Relaxed structures: amorphous Si70B30 oxynitride with 19% N

A learned potential made each cell by melting and quenching, and DFT then relaxed it at 0 K.

A cell of the glass, with its volume free (B12N12O52Si26), relaxed in r2SCAN+rVV10:
102
Lattice="11.3149 0 0 0 11.3149 0 0 0 11.3149" pbc="T T T"
O 7.872 0.099 0.008
Si 4.273 0.07 0.114
O 4.459 9.746 0.093
Si 3.313 5.767 0.224
O 9.724 8.967 0.255
O 4.926 5.547 0.386
O 5.534 1.012 0.546
O 0.52 7.254 0.923
O 10.306 1.609 0.999
O 0.46 10.311 1.144
Si 6.95 0.532 1.244
N 3.041 0.387 1.304
O 2.586 5.415 1.587
Si 10.363 9.542 1.59
Si 1.814 10.628 1.893
O 7.93 1.52 2.075
O 6.397 10.603 2.116
B 0.185 7.292 2.241
Si 9.528 1.096 2.39
O 2.444 9.228 2.369
B 2.826 1.226 2.461
N 9.503 10.633 2.545
O 10.708 8.319 2.654
O 5.028 8.523 2.872
O 1.614 0.562 3.066
Si 2.211 5.843 3.096
O 0.669 6.349 3.117
N 3.44 2.307 3.155
Si 6.216 9.543 3.306
Si 3.496 8.563 3.422
N 10.297 1.595 3.746
O 3.091 7.054 3.7
O 7.665 8.973 3.692
B 2.462 3.25 3.825
O 2.676 4.583 3.942
Si 8.794 10.146 4.041
O 6.078 1.654 4.155
Si 0.482 1.409 4.266
O 1.295 2.809 4.298
O 7.947 0.16 4.444
Si 4.507 1.877 4.467
O 5.604 10.276 4.643
O 3.359 9.545 4.711
B 4.279 10.542 4.873
B 6.933 0.885 4.961
O 3.881 0.502 5.074
O 9.637 9.584 5.322
O 4.156 3.05 5.513
O 0.934 0.662 5.638
O 6.083 6.766 5.919
O 8.312 7.477 6.121
B 4.742 4.051 6.214
O 4.219 5.308 6.188
B 4.772 6.558 6.249
O 6.744 0.95 6.31
B 7.325 6.656 6.487
O 4.025 7.647 6.598
Si 8.966 8.867 6.664
O 5.829 3.713 6.971
O 7.673 9.829 7.019
Si 1.229 0.523 7.214
O 1.524 8.555 7.236
Si 6.795 11.112 7.444
O 2.757 0.061 7.517
O 7.567 5.69 7.459
O 5.257 10.705 7.744
Si 2.914 7.893 7.753
N 10.026 8.484 7.939
N 0.148 10.782 8.012
Si 6.583 4.571 8.085
Si 0.262 9.088 8.142
N 0.53 1.71 8.264
O 2.628 6.39 8.3
O 1.339 3.995 8.404
Si 3.844 10.717 8.517
O 7.38 0.489 8.781
B 10.976 0.623 8.752
B 0.64 2.938 8.946
N 3.545 9.039 8.926
O 7.453 3.585 9.05
O 5.486 5.312 9.041
Si 1.881 5.275 9.21
O 8.625 9.685 9.576
N 9.923 0.835 9.733
N 0.346 8.679 9.844
Si 8.456 11.247 9.848
O 3.857 0.336 9.873
Si 9.872 8.664 9.885
O 0.722 6.061 10.012
O 9.325 7.055 10.092
O 0.024 3.069 10.195
B 7.956 3.972 10.242
O 5.562 7.607 10.326
O 2.905 4.733 10.357
Si 4.123 8.462 10.446
Si 5.839 6.008 10.46
B 8.462 6.274 10.496
N 7.492 5.388 10.747
Si 10.119 2.177 10.82
Si 1.118 7.471 10.762
O 8.865 3.28 10.923
N 2.894 7.391 11.028

A cell of the glass, with its volume free (B10N12O49Si26), relaxed in r2SCAN+rVV10:
97
Lattice="11.3782 0 0 0 11.3782 0 0 0 11.3782" pbc="T T T"
O 9.343 4.876 0.045
O 8.148 7.168 0.237
O 4.682 3.024 0.391
O 6.798 4.789 0.355
O 0.134 6.234 0.46
O 4.45 5.795 0.55
O 9.684 0.326 0.721
Si 8.109 11.273 0.81
O 1.007 0.378 1.067
Si 10.533 5.069 1.109
O 11.299 3.675 1.202
N 7.677 9.672 1.425
B 2.141 1.034 1.52
O 1.262 8.76 1.533
Si 7.654 7.968 1.565
O 3.722 8.086 1.574
O 3.379 0.44 1.675
Si 10.915 0.294 1.835
Si 4.705 6.823 1.776
O 2.041 2.334 1.92
O 6.163 7.428 1.869
O 7.482 0.601 2.172
B 0.091 8.919 2.2
Si 0.589 2.869 2.42
Si 2.542 8.612 2.527
N 10.79 10.151 2.527
O 10.133 5.54 2.591
Si 7.008 10.535 2.794
O 1.769 4.998 2.925
O 8.439 7.449 2.889
O 5.394 10.461 2.878
N 10.98 1.544 2.991
Si 3.942 11.151 3.047
O 4.314 6.009 3.153
N 10.991 8.079 3.277
O 2.87 9.971 3.334
Si 9.845 6.881 3.464
Si 2.795 6.001 3.73
O 2.313 7.529 3.714
B 10.713 9.443 3.779
N 0.594 3.316 4.088
O 7.763 10.014 4.143
B 1.485 4.382 4.206
O 3.991 0.786 4.333
B 11.278 2.052 4.354
O 9.865 6.563 5.046
O 10.793 9.908 5.035
O 6.461 0.461 5.133
N 2.334 5.099 5.129
Si 5.029 1.045 5.564
O 11.052 1.514 5.57
Si 7.341 10.552 5.625
O 5.26 2.648 5.793
O 8.389 8.315 6.238
O 1.826 9.241 6.168
Si 0.24 9.59 6.394
Si 9.644 7.284 6.491
N 6.354 9.443 6.519
O 8.53 11.178 6.538
Si 5.658 3.97 6.605
Si 2.823 5.301 6.734
O 4.392 4.899 6.794
B 7.122 8.23 6.779
N 4.698 0.26 7.072
Si 11.123 1.138 7.143
N 7.106 4.376 7.097
O 2.749 6.863 7.064
N 10.928 8.205 7.165
O 0.173 10.961 7.268
Si 2.534 8.424 7.399
O 9.159 6.126 7.485
O 6.719 7.137 7.482
B 8.527 0.707 7.577
O 3.354 2.124 7.602
Si 5.193 10.062 7.609
O 9.679 1.377 7.842
O 2.002 4.374 7.785
O 3.944 9.072 7.796
Si 7.612 5.763 7.862
O 0.763 2.062 8.007
B 4.302 1.229 8.062
O 7.42 0.942 8.343
Si 2.107 2.858 8.351
B 0.184 7.978 8.479
O 1.475 8.508 8.626
O 5.873 10.31 9.084
N 4.944 1.404 9.372
Si 6.409 0.417 9.497
O 7.623 5.68 9.481
N 10.987 7.314 9.562
O 4.9 4.223 9.751
O 2.62 2.781 9.908
Si 4.241 2.746 10.201
B 11.315 6.809 10.682
O 7.247 0.348 10.882
Si 7.985 5.655 11.024
Si 5.259 4.531 11.342

A cell of the glass, with its volume free (B12N12O52Si26), relaxed in r2SCAN+rVV10:
102
Lattice="11.3967 0 0 0 11.3967 0 0 0 11.3967" pbc="T T T"
N 3.795 7.182 0.101
Si 6.723 8.994 0.118
O 3.28 2.43 0.245
B 5.564 11.253 0.275
O 0.654 2.776 0.452
N 8.63 6.14 0.547
Si 4.815 2.505 0.713
O 5.278 0.985 0.933
Si 7.035 6.175 0.96
B 1.747 10.681 1.036
N 5.74 10.077 1.053
Si 1.959 2.152 1.157
Si 10.215 6.279 1.2
O 10.716 7.805 1.253
O 1.709 0.576 1.434
Si 10.896 9.425 1.369
N 6.287 7.71 1.458
Si 4.462 7.222 1.653
O 1.051 9.741 1.765
O 6.764 5.09 2.123
O 4.926 3.215 2.166
O 4.309 5.825 2.416
Si 5.676 9.186 2.445
O 9.876 10.014 2.501
O 2.282 2.773 2.616
O 10.391 5.623 2.665
O 4.211 8.472 2.676
Si 5.363 4.622 2.774
O 6.425 9.658 3.732
O 0.481 3.886 4.05
Si 1.736 2.88 4.126
Si 10.932 5.163 4.106
Si 10.08 9.946 4.113
O 10.805 8.509 4.277
O 5.484 4.496 4.362
O 1.269 1.427 4.622
O 11.042 11.14 4.594
B 0.949 0.115 4.713
O 0.328 6.402 4.802
O 4.376 0.311 4.934
O 8.682 10.019 4.934
O 1.931 10.574 4.989
O 9.671 4.793 5.062
Si 7.096 10.171 5.131
N 2.906 3.53 5.187
B 11.097 7.568 5.196
B 5.508 0.987 5.347
O 6.712 0.335 5.385
Si 4.603 3.665 5.438
O 5.439 2.303 5.712
Si 3.328 10.792 5.781
O 4.011 9.35 6.085
O 6.413 9.205 6.244
B 5.153 8.632 6.347
B 2.787 4.301 6.439
O 10.731 7.738 6.489
Si 9.692 4.402 6.635
O 5.048 7.315 6.684
N 4.167 4.675 6.772
O 10.783 3.25 6.963
O 8.239 3.901 7.047
O 3.032 0.175 7.159
O 1.694 4.503 7.215
O 10.137 5.68 7.541
Si 5.021 5.929 7.519
B 10.927 6.778 7.455
O 1.555 1.97 7.61
O 6.532 5.37 7.712
Si 0.733 3.337 7.859
B 7.185 4.169 7.853
B 2.278 0.914 8.03
O 0.538 6.992 8.355
O 6.808 3.225 8.763
O 4.396 6.338 8.988
O 1.341 9.537 8.993
N 8.922 10.952 9.126
O 2.285 0.536 9.344
O 3.946 9.759 9.272
O 0.395 3.647 9.388
Si 0.467 8.23 9.39
O 10.284 8.505 9.557
Si 2.516 10.378 9.746
B 5.214 9.772 9.781
N 5.839 8.493 10.112
Si 7.656 11.282 10.137
Si 9.549 9.841 10.202
N 5.88 11.028 10.214
Si 7.207 2.948 10.304
Si 5.064 6.982 10.299
O 8.419 3.979 10.645
O 7.673 1.45 10.669
O 1.257 7.691 10.715
Si 0.567 4.141 10.935
O 6.145 5.968 10.994
O 5.836 3.254 11.126
Si 2.277 6.537 11.107
N 1.971 4.999 11.23
B 9.162 4.966 11.197
N 8.164 9.732 11.25
O 10.732 10.186 11.342
N 10.594 5.086 11.375
O 2.503 10.285 11.356

A cell of the glass, with its volume free (B10N12O49Si26), relaxed in r2SCAN+rVV10:
97
Lattice="11.0296 0 0 0 11.0296 0 0 0 11.0296" pbc="T T T"
B 8.905 5.282 0.275
O 9.369 6.56 0.271
Si 6.659 3.755 0.388
Si 3.723 4.143 0.38
O 9.954 1.797 0.604
O 3.438 2.587 0.642
N 1.334 0.873 0.733
Si 2.975 1.02 0.661
B 0.17 1.383 0.702
O 7.636 5.033 0.718
B 4.553 10.569 0.8
O 5.602 9.739 1.028
Si 7.109 9.186 1.137
O 0.912 4.036 1.511
O 7.034 7.586 1.452
O 3.659 5.12 1.709
O 3.882 0.217 1.819
O 6.255 3.085 1.789
B 1.052 5.084 2.122
O 8.044 9.825 2.309
O 7.217 0.925 2.67
O 1.192 6.219 2.751
Si 7.206 6.647 2.763
O 5.926 5.704 2.931
Si 7.012 2.461 3.062
Si 4.333 5.552 3.132
B 8.008 10.935 3.091
O 8.45 3.2 3.256
N 8.559 5.687 3.373
B 9.095 4.366 3.519
O 3.895 6.975 3.758
O 7.611 7.772 3.94
O 10.386 4.304 4.022
O 4.044 4.31 4.147
O 8.756 0.085 4.215
Si 1.017 6.834 4.267
O 10.502 7.4 4.292
O 6.086 2.588 4.358
Si 8.927 6.971 4.462
O 1.993 8.081 4.539
B 3.385 7.999 4.554
O 0.293 0.278 4.666
Si 4.95 3.41 5.147
O 4.103 8.903 5.257
Si 9.869 10.871 5.336
N 1.279 5.601 5.448
Si 0.095 4.336 5.458
O 0.823 2.926 5.678
Si 0.647 1.333 5.892
O 4.049 2.361 5.979
O 5.747 4.475 6.085
N 9.524 9.366 6.06
N 6.63 9.602 6.061
N 8.824 7.113 6.251
B 10.051 8.094 6.375
O 9.925 4.654 6.527
Si 5.049 9.451 6.517
O 1.99 0.844 6.586
N 10.166 0.985 6.631
O 3.344 6.378 6.645
B 2.07 5.895 6.669
Si 7.927 8.894 6.664
O 0.182 7.662 6.942
Si 3.495 1.222 7.001
Si 9.033 5.733 7.371
N 4.371 10.816 7.37
Si 6.124 4.621 7.64
O 4.918 8.277 7.663
O 7.895 1.69 7.82
O 7.674 5.06 7.839
B 0.211 6.579 7.826
N 1.383 5.778 7.956
Si 4.197 6.916 7.975
Si 9.412 1.199 8.103
O 5.878 3.205 8.341
O 5.254 5.762 8.33
O 8.099 8.705 8.288
O 3.54 1.714 8.572
N 10.029 6.321 8.604
Si 4.442 0.394 9.05
Si 6.834 2.073 8.973
O 10.047 2.362 9.07
O 9.327 10.917 9.057
O 3.238 7.083 9.268
O 5.999 0.772 9.371
Si 8.836 9.458 9.522
Si 2.062 6.002 9.555
O 10.175 8.647 9.973
Si 10.36 7.053 10.118
O 2.703 4.727 10.288
N 7.608 2.738 10.371
O 0.881 6.685 10.44
Si 9.328 2.78 10.463
N 3.866 10.973 10.584
O 5.253 4.257 10.819
O 9.722 4.3 10.839
O 7.827 9.492 10.76

A cell of the glass, with its volume free (B12N12O52Si26), relaxed in r2SCAN+rVV10:
102
Lattice="11.2682 0 0 0 11.2682 0 0 0 11.2682" pbc="T T T"
O 8.491 1.748 0.055
N 10.596 0.537 0.217
O 5.809 5.915 0.216
O 9.81 9.139 0.386
B 9.726 1.646 0.623
Si 6.137 7.401 0.773
Si 5.779 4.481 1.046
Si 10.308 10.461 1.234
O 6.683 10.67 1.289
O 4.791 8.045 1.415
Si 3.189 8.121 1.366
O 10.125 2.598 1.5
O 2.743 9.641 1.749
O 7.288 7.199 1.891
O 0.388 9.905 1.939
N 4.455 4.274 2
N 7.277 4.397 1.985
B 1.66 10.301 2.27
O 9.147 10.922 2.271
O 2.547 7.039 2.382
Si 7.557 11.191 2.529
O 7.296 1.519 2.7
B 3.999 3.231 2.656
Si 7.746 5.908 2.762
Si 10.305 3.07 3.007
O 11.228 4.404 3.043
O 1.789 0.104 3.098
Si 7.414 3.08 3.115
B 10.754 5.67 3.19
N 9.392 6.182 3.156
N 3.576 2.206 3.359
N 0.193 6.869 3.654
O 8.9 3.337 3.754
Si 1.843 7.212 3.826
B 10.076 7.309 3.828
O 7.116 10.32 3.803
O 10.943 1.864 3.857
Si 2.85 0.935 3.996
O 6.816 5.98 4.118
O 2.264 8.745 4.261
O 6.392 3.338 4.351
O 9.582 8.317 4.562
O 5.042 8.803 4.737
O 2.504 6.226 4.921
N 3.716 11.062 4.932
Si 6.248 4.79 5.048
Si 3.534 9.362 5.081
Si 6.393 9.677 5.091
Si 0.088 1.446 5.323
O 1.795 1.556 5.262
O 4.748 4.988 5.538
O 10.713 0.052 5.724
B 4.758 0.374 5.777
Si 3.303 5.415 6.042
O 7.407 8.783 5.951
O 5.915 10.964 5.997
Si 8.957 8.295 6.086
O 7.229 4.784 6.339
O 4.517 1.583 6.422
O 2.439 4.077 6.384
O 0.134 2.602 6.494
Si 1.79 2.645 6.624
O 3.173 8.902 6.593
B 10.814 10.311 6.669
N 9.166 6.833 6.848
O 9.79 9.463 6.871
Si 8.472 5.438 7.079
O 3.508 6.342 7.371
O 0.729 10.21 7.352
Si 3.219 7.868 7.827
Si 4.021 1.526 7.977
N 2.338 1.8 7.966
O 8.965 4.248 8.082
O 4.492 0.064 8.469
N 1.688 7.911 8.642
B 7.851 3.672 8.655
O 4.335 8.589 8.796
Si 1.157 9.565 8.769
O 4.673 2.71 8.867
N 7.431 2.333 9.017
O 6.769 4.526 8.957
B 1.363 1.889 9.102
O 9.596 0.654 9.221
O 0.631 0.778 9.366
Si 4.026 10.088 9.392
O 2.423 10.27 9.505
Si 6.02 3.191 9.591
N 1.137 3.096 9.763
O 11.134 9.589 9.776
Si 8.157 1.062 9.859
B 1.432 4.318 9.936
B 10.717 0.558 10.022
O 7.226 11.013 10.027
O 1.712 5.56 10.122
Si 1.513 7.166 10.175
B 10.704 8.684 10.732
O 0.019 7.446 10.781
O 4.8 10.281 10.785
O 6.702 8.512 10.983
Si 6.388 10.108 11.088
O 5.828 3.303 11.163
O 2.65 7.738 11.155

A cell of the glass, with its volume free (B11N11O50Si25), relaxed in r2SCAN+rVV10:
97
Lattice="10.8421 0 0 0 10.8421 0 0 0 10.8421" pbc="T T T"
Si 1.154 2.728 0.024
Si 2.466 5.484 0.006
O 3.563 8.06 0.418
O 5.521 3.268 0.802
O 7.852 2.18 0.936
Si 6.258 1.845 0.956
B 6.166 4.471 0.994
O 7.924 7.251 1.021
Si 2.783 9.303 1.031
Si 8.06 8.867 1.126
Si 9.243 2.911 1.269
O 1.555 2.312 1.566
N 2.512 5.679 1.604
O 1.383 8.786 1.696
O 9.074 4.471 1.782
O 9.516 9.137 1.804
O 6.748 9.483 1.859
O 3.969 10.026 1.884
O 6.116 5.09 2.182
O 5.847 1.052 2.291
Si 10.816 8.34 2.392
Si 5.469 10.33 2.445
O 10.006 2.133 2.49
O 10.446 6.752 2.453
B 3.168 5.396 2.695
Si 10.051 5.237 2.848
Si 0.649 2.717 2.854
O 0.546 4.319 2.955
Si 5.453 4.867 3.671
N 3.839 5.124 3.801
O 0.152 8.859 3.917
O 5.349 10.065 4.029
O 1.12 2.186 4.313
O 5.862 3.366 4.258
O 9.395 5.064 4.346
O 2.744 9.536 4.393
O 6.391 5.922 4.532
Si 1.337 9.005 4.976
Si 4.253 9.387 4.994
O 4.639 7.83 5.168
Si 6.015 7.085 5.548
O 7.232 8.219 5.543
B 0.735 2.303 5.602
O 1.632 7.62 5.71
Si 5.685 2.957 5.798
Si 10.017 4.656 5.78
O 0.703 5.213 5.869
O 4.736 1.681 6.099
N 10.329 2.934 6.137
O 0.743 10.044 6.063
O 8.221 10.787 6.141
O 7.159 2.655 6.47
N 4.378 10.095 6.522
O 1.524 1.662 6.56
O 5.122 4.255 6.627
Si 1.191 6.485 6.73
Si 7.603 9.31 6.652
B 4.638 0.622 6.946
O 9.087 5.364 6.908
O 5.886 6.478 7.055
B 9.186 10.592 7.124
Si 0.968 0.293 7.181
B 9.781 2.3 7.281
B 5.926 5.137 7.304
O 10.147 0.793 7.424
N 9.073 9.308 7.712
O 2.294 6.267 7.919
Si 7.367 3.11 8.021
N 0.076 6.849 8.019
N 6.621 9.195 8.04
Si 4.953 9.589 8.076
O 6.881 4.659 8.169
N 4.852 0.473 8.396
N 9.019 2.805 8.378
Si 9.442 6.082 8.365
O 1.629 10.507 8.484
B 1.251 6.57 8.837
O 4.093 8.435 8.798
O 6.4 2.287 8.985
Si 8.037 8.743 8.983
N 8.275 7.033 9.18
B 5.653 1.2 9.32
O 9.722 4.871 9.449
B 9.691 3.525 9.52
B 1.866 0.245 9.73
O 1.558 1.558 9.817
O 3.861 5.858 10.013
Si 4.353 7.397 10.039
O 1.339 6.508 10.168
O 1.974 4 10.336
O 5.941 7.408 10.274
O 8.122 9.465 10.434
Si 7.29 6.546 10.54
O 5.749 0.814 10.631
N 10.266 2.886 10.712
O 2.332 10.361 10.743
O 6.929 4.997 10.806
